Relaxed structures: Cmcm YGe(001) on Fm-3m K2Te(110)

4 cells of YGe(001) on 2 of K2Te(110), with [1-10] along [1-10]; the film is strained by +3.4% and −1.1% in the plane and −0.4% along its normal. The learned potential PET-MAD placed the film on the substrate, for up to three pairs of terminations. DFT then relaxed up to 6 Å on each side of the interface, with the rest of the substrate held and the rest of the film rigid, and the same atoms of each slab alone.

The interface (24 Ge, 28 K, 14 Te and 24 Y atoms), relaxed in r2SCAN+rVV10:
90
Lattice="5.7496 0 0 0 16.2622 0 0 0 43.2" pbc="T T F"
Te 5.744 -0.001 6.747
K 2.869 1.867 6.681
K 2.871 6.262 6.677
Te 5.744 8.13 6.747
K 2.869 9.998 6.681
K 2.871 14.393 6.677
Te 2.869 4.066 9.417
Te 2.869 12.197 9.417
K 5.747 2.044 9.513
K 5.747 6.087 9.515
K 5.747 10.175 9.513
K 5.747 14.218 9.515
Te 0 0 12.34
K 2.875 2.033 12.34
K 2.875 6.098 12.34
Te 0 8.131 12.34
K 2.875 10.164 12.34
K 2.875 14.229 12.34
K 0 2.033 15.215
Te 2.875 4.066 15.215
K 0 6.098 15.215
K 0 10.164 15.215
Te 2.875 12.197 15.215
K 0 14.229 15.215
Te 0 0 18.09
K 2.875 2.033 18.09
K 2.875 6.098 18.09
Te 0 8.131 18.09
K 2.875 10.164 18.09
K 2.875 14.229 18.09
K 0.099 10.277 20.827
K 5.559 2.017 20.94
K 0.158 6.128 20.89
Te 2.867 12.261 20.932
K 5.616 14.26 20.912
Te 2.846 4.084 21.024
Te 0.81 8.34 23.565
K 3.776 6.352 23.661
Te 4.73 16.219 23.679
K 3.63 10.374 23.847
K 2.099 14.259 23.83
K 1.734 2.247 24.011
Y 4.33 1.101 26.509
Ge 5.362 4.068 26.488
Y 1.191 9.211 26.475
Ge 2.518 12.197 26.518
Ge 3.931 8.047 26.615
Y 5.562 13.517 26.675
Ge 1.359 16.257 26.715
Y 2.584 5.287 26.831
Y 3.989 10.428 28.504
Ge 1.06 11.548 28.505
Y 1.184 2.312 28.571
Ge 4.002 3.414 28.559
Y 5.413 6.37 28.586
Ge 2.473 7.548 28.627
Y 2.642 14.475 28.616
Ge 5.488 15.673 28.621
Ge 1.392 0.088 30.615
Y 4.145 1.21 30.602
Ge 5.673 4.149 30.578
Y 2.677 5.266 30.582
Ge 4.221 8.227 30.595
Y 1.223 9.354 30.584
Ge 2.802 12.259 30.581
Y 5.571 13.38 30.573
Ge 3.932 3.436 32.544
Ge 2.494 7.501 32.544
Ge 1.057 11.567 32.544
Ge 5.369 15.632 32.544
Y 1.146 2.306 32.551
Y 5.458 6.371 32.551
Y 4.021 10.437 32.551
Y 2.583 14.502 32.551
Ge 1.339 0.077 34.547
Ge 5.651 4.142 34.547
Ge 4.213 8.208 34.547
Ge 2.776 12.273 34.547
Y 4.128 1.204 34.58
Y 2.691 5.269 34.58
Y 1.253 9.335 34.58
Y 5.566 13.401 34.58
Y 1.099 2.28 36.496
Y 5.411 6.346 36.496
Y 3.974 10.411 36.496
Y 2.537 14.477 36.496
Ge 4.173 3.556 36.566
Ge 2.735 7.622 36.566
Ge 1.298 11.687 36.566
Ge 5.61 15.753 36.566

The strained slab of Cmcm YGe(001) alone (24 Ge and 24 Y atoms), relaxed in r2SCAN+rVV10:
48
Lattice="5.7496 0 0 0 16.2622 0 0 0 23.04" pbc="T T F"
Ge 1.127 -0.001 6.491
Ge 5.439 4.065 6.491
Ge 4.001 8.13 6.491
Ge 2.564 12.196 6.491
Y 4.197 1.281 6.598
Y 2.759 5.346 6.598
Y 1.322 9.412 6.598
Y 5.634 13.478 6.598
Y 1.19 2.352 8.499
Ge 4.011 3.509 8.532
Y 5.502 6.417 8.499
Ge 2.574 7.574 8.532
Y 4.065 10.483 8.499
Ge 1.137 11.64 8.532
Y 2.627 14.548 8.499
Ge 5.449 15.705 8.532
Ge 1.402 0.132 10.526
Y 4.155 1.254 10.522
Ge 5.714 4.198 10.526
Y 2.717 5.32 10.522
Ge 4.277 8.263 10.526
Y 1.28 9.385 10.522
Ge 2.84 12.329 10.526
Y 5.592 13.451 10.522
Y 1.192 2.361 12.492
Ge 3.978 3.491 12.485
Y 5.504 6.427 12.492
Ge 2.54 7.557 12.485
Y 4.067 10.492 12.492
Ge 1.103 11.622 12.485
Y 2.629 14.558 12.492
Ge 5.415 15.688 12.485
Ge 1.385 0.132 14.488
Y 4.174 1.259 14.52
Ge 5.697 4.198 14.488
Y 2.737 5.325 14.52
Ge 4.259 8.263 14.488
Y 1.299 9.39 14.52
Ge 2.822 12.329 14.488
Y 5.612 13.456 14.52
Y 1.145 2.336 16.437
Y 5.457 6.401 16.437
Y 4.02 10.467 16.437
Y 2.583 14.532 16.437
Ge 4.219 3.612 16.507
Ge 2.781 7.677 16.507
Ge 1.344 11.743 16.507
Ge 5.656 15.808 16.507
